Relaxed structures from a DFT study of MoO2Br adsorbed on Mo/N-terminated β-Mo2N(001)

They can include metastable forms and reference structures, such as a clean host or a free molecule. Learned potentials proposed many of the starting structures, and made any amorphous part.

A slab (BrMo73N36O2), relaxed in rev-vdW-DF2 with the first 72 atoms held:
112
Lattice="12.0037 0 0 -3.0009 9.0027 0 0 0 27.5" pbc="T T F"
Mo 1.511 1.5 6
Mo 7.512 1.5 6
Mo -1.49 4.501 6
Mo 4.511 4.501 6
Mo 1.51 7.502 6
Mo 7.512 7.502 6
N 0.01 0 6.094
N 6.012 0 6.094
N 3.011 3.001 6.094
N 9.013 3.001 6.094
N 0.01 6.002 6.094
N 6.012 6.002 6.094
Mo 4.511 1.5 6.189
Mo 10.513 1.5 6.189
Mo 1.511 4.501 6.189
Mo 7.512 4.501 6.189
Mo -1.49 7.502 6.189
Mo 4.511 7.502 6.189
Mo 3.011 0 7.997
Mo 9.013 0 7.997
Mo 0.01 3.001 7.997
Mo 6.012 3.001 7.997
Mo 3.011 6.002 7.997
Mo 9.013 6.002 7.997
N 1.511 1.5 8.091
N 7.512 1.5 8.091
N -1.49 4.501 8.091
N 4.511 4.501 8.091
N 1.51 7.502 8.091
N 7.512 7.502 8.091
Mo 0.01 0 8.185
Mo 6.012 0 8.185
Mo 3.011 3.001 8.185
Mo 9.013 3.001 8.185
Mo 0.01 6.002 8.185
Mo 6.012 6.002 8.185
Mo 4.511 1.5 9.993
Mo 10.513 1.5 9.993
Mo 1.511 4.501 9.993
Mo 7.512 4.501 9.993
Mo -1.49 7.502 9.993
Mo 4.511 7.502 9.993
N 3.011 0 10.088
N 9.013 0 10.088
N 0.01 3.001 10.088
N 6.012 3.001 10.088
N 3.011 6.002 10.088
N 9.013 6.002 10.088
Mo 1.511 1.5 10.182
Mo 7.512 1.5 10.182
Mo -1.49 4.501 10.182
Mo 4.511 4.501 10.182
Mo 1.51 7.502 10.182
Mo 7.512 7.502 10.182
Mo 0.01 0 11.99
Mo 6.012 0 11.99
Mo 3.011 3.001 11.99
Mo 9.013 3.001 11.99
Mo 0.01 6.002 11.99
Mo 6.012 6.002 11.99
N 4.511 1.5 12.084
N 10.513 1.5 12.084
N 1.511 4.501 12.084
N 7.512 4.501 12.084
N -1.49 7.502 12.084
N 4.511 7.502 12.084
Mo 3.011 0 12.178
Mo 9.013 0 12.178
Mo 0.01 3.001 12.178
Mo 6.012 3.001 12.178
Mo 3.011 6.002 12.178
Mo 9.013 6.002 12.178
N -0.008 6.018 14.043
N 3.014 9 14.041
N 0.008 0.003 14.051
Mo 1.512 1.526 14.127
N 2.999 3.01 14.053
N 9.016 2.998 14.057
Mo 4.51 4.474 14.137
N 6.025 5.993 14.053
Mo 1.526 7.515 14.124
Mo 4.541 1.514 14.24
Mo 7.49 1.489 14.153
Mo -1.504 4.512 14.158
Mo 1.507 4.526 14.25
Mo -1.535 7.47 14.245
Mo 7.517 7.501 14.162
Mo 10.517 1.503 14.264
Mo 7.542 4.522 14.253
Mo 4.509 7.485 14.256
Mo 5.951 2.931 16.038
Mo -0.008 3.002 15.972
Mo 0.004 5.971 16.034
Mo 3.005 5.991 15.962
Mo 6.023 6.03 16.044
Mo 9.005 6.004 15.977
Mo 6.013 9.002 15.973
Mo 8.986 8.991 16.044
Mo 3.02 0.033 16.062
Mo 3.099 2.987 16.126
Mo 9.037 3.018 16.053
Mo 6.002 0.086 16.176
N 1.446 1.538 16.231
N 1.534 7.444 16.23
N 7.578 1.523 16.278
N -1.503 4.524 16.349
N 4.555 4.542 16.252
N 7.515 7.503 16.353
O 3.063 0.043 18.065
Mo 4.403 1.266 18.072
O 5.918 0.251 18.197
Br 3.077 3.34 18.803

A slab (BrMo73N36O2), relaxed in rev-vdW-DF2 with the first 72 atoms held:
112
Lattice="12.0037 0 0 -3.0009 9.0027 0 0 0 27.5" pbc="T T F"
Mo 1.511 1.5 6
Mo 7.512 1.5 6
Mo -1.49 4.501 6
Mo 4.511 4.501 6
Mo 1.51 7.502 6
Mo 7.512 7.502 6
N 0.01 0 6.094
N 6.012 0 6.094
N 3.011 3.001 6.094
N 9.013 3.001 6.094
N 0.01 6.002 6.094
N 6.012 6.002 6.094
Mo 4.511 1.5 6.189
Mo 10.513 1.5 6.189
Mo 1.511 4.501 6.189
Mo 7.512 4.501 6.189
Mo -1.49 7.502 6.189
Mo 4.511 7.502 6.189
Mo 3.011 0 7.997
Mo 9.013 0 7.997
Mo 0.01 3.001 7.997
Mo 6.012 3.001 7.997
Mo 3.011 6.002 7.997
Mo 9.013 6.002 7.997
N 1.511 1.5 8.091
N 7.512 1.5 8.091
N -1.49 4.501 8.091
N 4.511 4.501 8.091
N 1.51 7.502 8.091
N 7.512 7.502 8.091
Mo 0.01 0 8.185
Mo 6.012 0 8.185
Mo 3.011 3.001 8.185
Mo 9.013 3.001 8.185
Mo 0.01 6.002 8.185
Mo 6.012 6.002 8.185
Mo 4.511 1.5 9.993
Mo 10.513 1.5 9.993
Mo 1.511 4.501 9.993
Mo 7.512 4.501 9.993
Mo -1.49 7.502 9.993
Mo 4.511 7.502 9.993
N 3.011 0 10.088
N 9.013 0 10.088
N 0.01 3.001 10.088
N 6.012 3.001 10.088
N 3.011 6.002 10.088
N 9.013 6.002 10.088
Mo 1.511 1.5 10.182
Mo 7.512 1.5 10.182
Mo -1.49 4.501 10.182
Mo 4.511 4.501 10.182
Mo 1.51 7.502 10.182
Mo 7.512 7.502 10.182
Mo 0.01 0 11.99
Mo 6.012 0 11.99
Mo 3.011 3.001 11.99
Mo 9.013 3.001 11.99
Mo 0.01 6.002 11.99
Mo 6.012 6.002 11.99
N 4.511 1.5 12.084
N 10.513 1.5 12.084
N 1.511 4.501 12.084
N 7.512 4.501 12.084
N -1.49 7.502 12.084
N 4.511 7.502 12.084
Mo 3.011 0 12.178
Mo 9.013 0 12.178
Mo 0.01 3.001 12.178
Mo 6.012 3.001 12.178
Mo 3.011 6.002 12.178
Mo 9.013 6.002 12.178
N 2.997 3.014 14.047
N 6.016 5.997 14.027
N 6.005 0.006 14.064
N 9.027 2.982 14.052
Mo 4.516 4.525 14.122
N 0.01 6.004 14.056
N -2.991 8.997 14.058
Mo 1.495 1.512 14.155
Mo 7.509 1.481 14.157
Mo -1.488 4.499 14.161
Mo 1.513 7.519 14.152
Mo 4.532 7.487 14.241
Mo 7.487 7.499 14.153
Mo 4.519 1.517 14.25
Mo 10.549 1.523 14.258
Mo 1.475 4.473 14.253
Mo 7.52 4.477 14.255
Mo -1.488 7.502 14.264
Mo 3.009 0.011 15.984
Mo 3.009 2.943 16.04
Mo 0.008 3.01 15.977
Mo 5.996 2.991 15.97
Mo 9.018 3.024 16.04
Mo -0.015 5.996 16.049
Mo 9.021 6.005 15.975
Mo 0.056 0.016 16.053
Mo 3.004 6.046 16.113
Mo 5.971 6.052 16.143
Mo 3.103 8.927 16.074
Mo 5.986 8.987 16.108
N 4.5 4.443 16.234
N 7.493 1.547 16.27
N 1.441 7.545 16.283
N 7.579 7.502 16.261
N 1.495 1.519 16.357
N -1.486 4.495 16.354
O 5.917 6.05 18.141
O 3.074 6.21 18.142
Mo 4.555 7.263 18.082
Br 8.924 0.302 18.79

A slab (BrMo73N36O2), relaxed in rev-vdW-DF2 with the first 72 atoms held:
112
Lattice="12.0037 0 0 -3.0009 9.0027 0 0 0 27.5" pbc="T T F"
Mo 1.511 1.5 6
Mo 7.512 1.5 6
Mo -1.49 4.501 6
Mo 4.511 4.501 6
Mo 1.51 7.502 6
Mo 7.512 7.502 6
N 0.01 0 6.094
N 6.012 0 6.094
N 3.011 3.001 6.094
N 9.013 3.001 6.094
N 0.01 6.002 6.094
N 6.012 6.002 6.094
Mo 4.511 1.5 6.189
Mo 10.513 1.5 6.189
Mo 1.511 4.501 6.189
Mo 7.512 4.501 6.189
Mo -1.49 7.502 6.189
Mo 4.511 7.502 6.189
Mo 3.011 0 7.997
Mo 9.013 0 7.997
Mo 0.01 3.001 7.997
Mo 6.012 3.001 7.997
Mo 3.011 6.002 7.997
Mo 9.013 6.002 7.997
N 1.511 1.5 8.091
N 7.512 1.5 8.091
N -1.49 4.501 8.091
N 4.511 4.501 8.091
N 1.51 7.502 8.091
N 7.512 7.502 8.091
Mo 0.01 0 8.185
Mo 6.012 0 8.185
Mo 3.011 3.001 8.185
Mo 9.013 3.001 8.185
Mo 0.01 6.002 8.185
Mo 6.012 6.002 8.185
Mo 4.511 1.5 9.993
Mo 10.513 1.5 9.993
Mo 1.511 4.501 9.993
Mo 7.512 4.501 9.993
Mo -1.49 7.502 9.993
Mo 4.511 7.502 9.993
N 3.011 0 10.088
N 9.013 0 10.088
N 0.01 3.001 10.088
N 6.012 3.001 10.088
N 3.011 6.002 10.088
N 9.013 6.002 10.088
Mo 1.511 1.5 10.182
Mo 7.512 1.5 10.182
Mo -1.49 4.501 10.182
Mo 4.511 4.501 10.182
Mo 1.51 7.502 10.182
Mo 7.512 7.502 10.182
Mo 0.01 0 11.99
Mo 6.012 0 11.99
Mo 3.011 3.001 11.99
Mo 9.013 3.001 11.99
Mo 0.01 6.002 11.99
Mo 6.012 6.002 11.99
N 4.511 1.5 12.084
N 10.513 1.5 12.084
N 1.511 4.501 12.084
N 7.512 4.501 12.084
N -1.49 7.502 12.084
N 4.511 7.502 12.084
Mo 3.011 0 12.178
Mo 9.013 0 12.178
Mo 0.01 3.001 12.178
Mo 6.012 3.001 12.178
Mo 3.011 6.002 12.178
Mo 9.013 6.002 12.178
N 0.002 0 14.046
N 6.006 0.002 14.041
N 9.02 2.993 14.046
N 6.012 5.99 14.044
Mo 7.493 1.492 14.132
N 3.001 3 14.059
N 0.003 6.005 14.057
Mo 1.521 7.519 14.149
Mo 7.499 7.486 14.078
Mo 1.506 1.494 14.168
Mo 10.58 1.565 14.222
Mo -1.477 4.492 14.158
Mo 4.523 4.522 14.158
Mo 4.471 7.464 14.245
Mo 4.532 1.506 14.273
Mo 1.491 4.491 14.264
Mo 7.499 4.492 14.272
Mo -1.492 7.517 14.262
Mo 0.046 0.025 16.049
Mo 0.031 3.013 15.97
Mo 3.018 2.974 16.047
Mo 6.012 3.007 15.975
Mo 9.023 3.042 16.037
Mo 2.986 6.001 15.974
Mo 9.027 6.003 15.959
Mo 0.016 8.998 15.978
Mo 6.02 8.994 16.031
Mo -0.036 5.999 16.051
N 7.5 1.576 16.243
Mo 5.876 6.05 16.171
N 7.586 7.468 16.168
Mo 3.086 8.903 16.172
N 1.526 1.508 16.349
N -1.471 4.482 16.348
N 4.463 4.479 16.293
N 1.475 7.485 16.272
Mo 4.982 7.944 18.071
O 5.6 6.233 18.208
O 3.275 8.574 18.206
Br 9.858 0.597 18.628

A slab (BrMo73N36O2), relaxed in rev-vdW-DF2 with the first 72 atoms held:
112
Lattice="12.0037 0 0 -3.0009 9.0027 0 0 0 27.5" pbc="T T F"
Mo 1.511 1.5 6
Mo 7.512 1.5 6
Mo -1.49 4.501 6
Mo 4.511 4.501 6
Mo 1.51 7.502 6
Mo 7.512 7.502 6
N 0.01 0 6.094
N 6.012 0 6.094
N 3.011 3.001 6.094
N 9.013 3.001 6.094
N 0.01 6.002 6.094
N 6.012 6.002 6.094
Mo 4.511 1.5 6.189
Mo 10.513 1.5 6.189
Mo 1.511 4.501 6.189
Mo 7.512 4.501 6.189
Mo -1.49 7.502 6.189
Mo 4.511 7.502 6.189
Mo 3.011 0 7.997
Mo 9.013 0 7.997
Mo 0.01 3.001 7.997
Mo 6.012 3.001 7.997
Mo 3.011 6.002 7.997
Mo 9.013 6.002 7.997
N 1.511 1.5 8.091
N 7.512 1.5 8.091
N -1.49 4.501 8.091
N 4.511 4.501 8.091
N 1.51 7.502 8.091
N 7.512 7.502 8.091
Mo 0.01 0 8.185
Mo 6.012 0 8.185
Mo 3.011 3.001 8.185
Mo 9.013 3.001 8.185
Mo 0.01 6.002 8.185
Mo 6.012 6.002 8.185
Mo 4.511 1.5 9.993
Mo 10.513 1.5 9.993
Mo 1.511 4.501 9.993
Mo 7.512 4.501 9.993
Mo -1.49 7.502 9.993
Mo 4.511 7.502 9.993
N 3.011 0 10.088
N 9.013 0 10.088
N 0.01 3.001 10.088
N 6.012 3.001 10.088
N 3.011 6.002 10.088
N 9.013 6.002 10.088
Mo 1.511 1.5 10.182
Mo 7.512 1.5 10.182
Mo -1.49 4.501 10.182
Mo 4.511 4.501 10.182
Mo 1.51 7.502 10.182
Mo 7.512 7.502 10.182
Mo 0.01 0 11.99
Mo 6.012 0 11.99
Mo 3.011 3.001 11.99
Mo 9.013 3.001 11.99
Mo 0.01 6.002 11.99
Mo 6.012 6.002 11.99
N 4.511 1.5 12.084
N 10.513 1.5 12.084
N 1.511 4.501 12.084
N 7.512 4.501 12.084
N -1.49 7.502 12.084
N 4.511 7.502 12.084
Mo 3.011 0 12.178
Mo 9.013 0 12.178
Mo 0.01 3.001 12.178
Mo 6.012 3.001 12.178
Mo 3.011 6.002 12.178
Mo 9.013 6.002 12.178
N 5.994 0.016 14.043
N 9.015 2.998 14.041
Mo 7.527 1.512 14.122
N 3.008 3.004 14.052
Mo 4.511 4.528 14.129
N 0.013 5.999 14.058
N 5.999 6.011 14.052
Mo 7.51 7.476 14.135
N -2.979 8.993 14.052
Mo 1.515 1.499 14.162
Mo 4.466 1.468 14.244
Mo 7.541 4.514 14.24
Mo 10.49 4.489 14.153
Mo 1.498 7.513 14.159
Mo 10.51 1.483 14.256
Mo 1.515 4.505 14.265
Mo -1.46 7.523 14.254
Mo 4.507 7.526 14.251
Mo 0.02 0.029 16.043
Mo 3.003 0.004 15.978
Mo 0.012 3.001 15.971
Mo 2.985 2.989 16.045
Mo 8.952 5.933 16.037
Mo 2.993 6.003 15.973
Mo 3.002 8.972 16.034
Mo 6.006 8.991 15.962
Mo 6.021 3.031 16.061
Mo 0.033 6.019 16.053
Mo 6.098 5.985 16.125
N 7.536 1.443 16.228
Mo 9.004 3.089 16.176
N 4.447 4.539 16.233
N 7.554 7.541 16.249
N -1.425 4.524 16.279
N 1.497 7.524 16.35
N 1.513 1.502 16.353
O 6.063 3.041 18.065
Mo 7.401 4.266 18.073
O 8.918 3.254 18.197
Br 6.071 6.338 18.798

A slab (BrMo73N36O2), relaxed in rev-vdW-DF2 with the first 72 atoms held:
112
Lattice="12.0037 0 0 -3.0009 9.0027 0 0 0 27.5" pbc="T T F"
Mo 1.511 1.5 6
Mo 7.512 1.5 6
Mo -1.49 4.501 6
Mo 4.511 4.501 6
Mo 1.51 7.502 6
Mo 7.512 7.502 6
N 0.01 0 6.094
N 6.012 0 6.094
N 3.011 3.001 6.094
N 9.013 3.001 6.094
N 0.01 6.002 6.094
N 6.012 6.002 6.094
Mo 4.511 1.5 6.189
Mo 10.513 1.5 6.189
Mo 1.511 4.501 6.189
Mo 7.512 4.501 6.189
Mo -1.49 7.502 6.189
Mo 4.511 7.502 6.189
Mo 3.011 0 7.997
Mo 9.013 0 7.997
Mo 0.01 3.001 7.997
Mo 6.012 3.001 7.997
Mo 3.011 6.002 7.997
Mo 9.013 6.002 7.997
N 1.511 1.5 8.091
N 7.512 1.5 8.091
N -1.49 4.501 8.091
N 4.511 4.501 8.091
N 1.51 7.502 8.091
N 7.512 7.502 8.091
Mo 0.01 0 8.185
Mo 6.012 0 8.185
Mo 3.011 3.001 8.185
Mo 9.013 3.001 8.185
Mo 0.01 6.002 8.185
Mo 6.012 6.002 8.185
Mo 4.511 1.5 9.993
Mo 10.513 1.5 9.993
Mo 1.511 4.501 9.993
Mo 7.512 4.501 9.993
Mo -1.49 7.502 9.993
Mo 4.511 7.502 9.993
N 3.011 0 10.088
N 9.013 0 10.088
N 0.01 3.001 10.088
N 6.012 3.001 10.088
N 3.011 6.002 10.088
N 9.013 6.002 10.088
Mo 1.511 1.5 10.182
Mo 7.512 1.5 10.182
Mo -1.49 4.501 10.182
Mo 4.511 4.501 10.182
Mo 1.51 7.502 10.182
Mo 7.512 7.502 10.182
Mo 0.01 0 11.99
Mo 6.012 0 11.99
Mo 3.011 3.001 11.99
Mo 9.013 3.001 11.99
Mo 0.01 6.002 11.99
Mo 6.012 6.002 11.99
N 4.511 1.5 12.084
N 10.513 1.5 12.084
N 1.511 4.501 12.084
N 7.512 4.501 12.084
N -1.49 7.502 12.084
N 4.511 7.502 12.084
Mo 3.011 0 12.178
Mo 9.013 0 12.178
Mo 0.01 3.001 12.178
Mo 6.012 3.001 12.178
Mo 3.011 6.002 12.178
Mo 9.013 6.002 12.178
N 6.008 0.004 14.031
N 6.014 5.994 14.033
Mo 7.481 1.51 14.105
N 3.004 2.999 14.06
N 9.017 2.998 14.052
N 0.006 6.001 14.059
Mo 1.522 7.522 14.15
Mo 7.515 7.471 14.09
N -2.99 8.999 14.051
Mo 1.507 1.499 14.168
Mo 10.576 1.558 14.233
Mo -1.483 4.491 14.162
Mo 4.525 4.518 14.156
Mo 4.476 7.469 14.246
Mo 4.533 1.5 14.272
Mo 1.506 4.502 14.268
Mo 7.489 4.498 14.273
Mo -1.496 7.498 14.26
Mo 0.048 0.033 16.047
Mo 0.016 2.996 15.977
Mo 3.021 2.975 16.049
Mo 6.011 3.004 15.974
Mo 9.043 3.036 16.045
Mo 2.971 5.974 15.964
Mo 9.019 6.009 15.966
Mo 0.006 8.99 15.973
Mo 5.987 8.974 16.026
Mo -0.027 6 16.053
N 7.508 1.586 16.228
Mo 5.918 6.069 16.161
N 7.595 7.492 16.207
Mo 3.088 8.919 16.16
N 4.48 4.494 16.291
N 1.485 7.491 16.277
N 1.529 1.514 16.354
N -1.466 4.492 16.353
O 5.624 6.359 18.153
Mo 5.14 8.125 18.153
O 3.371 8.6 18.151
Br 9.492 0.481 19.669
